Relaxed crystal structures

K2GeF6 (P-3m1), relaxed in HSE06:
{"group": "P-3m1", "cell": {"a": 5.688, "c": 4.726}, "sites": [["K", "2d", "1/3", "2/3", 0.3001], ["Ge", "1a", 0, 0, 0], ["F", "6i", 0.1515, 0.8485, 0.7854]]}

Sr2BeF6 (P-3m1), relaxed in HSE06:
{"group": "P-3m1", "cell": {"a": 5.244, "c": 4.332}, "sites": [["Sr", "2d", "1/3", "2/3", 0.2648], ["Be", "1a", 0, 0, 0], ["F", "6i", 0.1623, 0.8377, 0.7762]]}
